Relaxed structures: Cs2RuZnC6N6

In Cs2RuZnC6N6, every Cs atom was replaced by Li, Na or K. Each began in the structure of Cs2RuZnC6N6, and the atoms and the lattice relaxed within its symmetry.

Cs2RuZnC6N6 (Fm-3m), relaxed in PBEsol (VASP):
{"group": "Fm-3m", "cell": {"a": 10.563}, "sites": [["C", "24e", 0, 0, 0.3112], ["Cs", "8c", 0.25, 0.25, 0.25], ["N", "24e", 0, 0, 0.1998], ["Ru", "4b", 0, 0, 0.5], ["Zn", "4a", 0, 0, 0]]}

Cs2RuZnC6N6 (Fm-3m), relaxed in r2SCAN (VASP):
{"group": "Fm-3m", "cell": {"a": 10.607}, "sites": [["C", "24e", 0, 0, 0.3105], ["Cs", "8c", 0.25, 0.25, 0.25], ["N", "24e", 0, 0, 0.2001], ["Ru", "4b", 0, 0, 0.5], ["Zn", "4a", 0, 0, 0]]}

Li2RuZnC6N6 (Fm-3m), unstable to distortion according to a learned potential, relaxed in PBEsol (VASP):
{"group": "Fm-3m", "cell": {"a": 10.524}, "sites": [["C", "24e", 0, 0, 0.3111], ["Li", "8c", 0.25, 0.25, 0.25], ["N", "24e", 0, 0, 0.1993], ["Ru", "4b", 0, 0, 0.5], ["Zn", "4a", 0, 0, 0]]}

Li2RuZnC6N6 (Fm-3m), unstable to distortion according to a learned potential, relaxed in r2SCAN (VASP):
{"group": "Fm-3m", "cell": {"a": 10.568}, "sites": [["C", "24e", 0, 0, 0.3104], ["Li", "8c", 0.25, 0.25, 0.25], ["N", "24e", 0, 0, 0.1996], ["Ru", "4b", 0, 0, 0.5], ["Zn", "4a", 0, 0, 0]]}

Na2RuZnC6N6 (Fm-3m), unstable to distortion according to a learned potential, relaxed in PBEsol (VASP):
{"group": "Fm-3m", "cell": {"a": 10.53}, "sites": [["C", "24e", 0, 0, 0.3111], ["N", "24e", 0, 0, 0.1994], ["Na", "8c", 0.25, 0.25, 0.25], ["Ru", "4b", 0, 0, 0.5], ["Zn", "4a", 0, 0, 0]]}

Na2RuZnC6N6 (Fm-3m), unstable to distortion according to a learned potential, relaxed in r2SCAN (VASP):
{"group": "Fm-3m", "cell": {"a": 10.57}, "sites": [["C", "24e", 0, 0, 0.3104], ["N", "24e", 0, 0, 0.1996], ["Na", "8c", 0.25, 0.25, 0.25], ["Ru", "4b", 0, 0, 0.5], ["Zn", "4a", 0, 0, 0]]}

K2RuZnC6N6 (Fm-3m), unstable to distortion according to a learned potential, relaxed in PBEsol (VASP):
{"group": "Fm-3m", "cell": {"a": 10.541}, "sites": [["C", "24e", 0, 0, 0.3111], ["K", "8c", 0.25, 0.25, 0.25], ["N", "24e", 0, 0, 0.1995], ["Ru", "4b", 0, 0, 0.5], ["Zn", "4a", 0, 0, 0]]}

K2RuZnC6N6 (Fm-3m), unstable to distortion according to a learned potential, relaxed in r2SCAN (VASP):
{"group": "Fm-3m", "cell": {"a": 10.575}, "sites": [["C", "24e", 0, 0, 0.3104], ["K", "8c", 0.25, 0.25, 0.25], ["N", "24e", 0, 0, 0.1997], ["Ru", "4b", 0, 0, 0.5], ["Zn", "4a", 0, 0, 0]]}
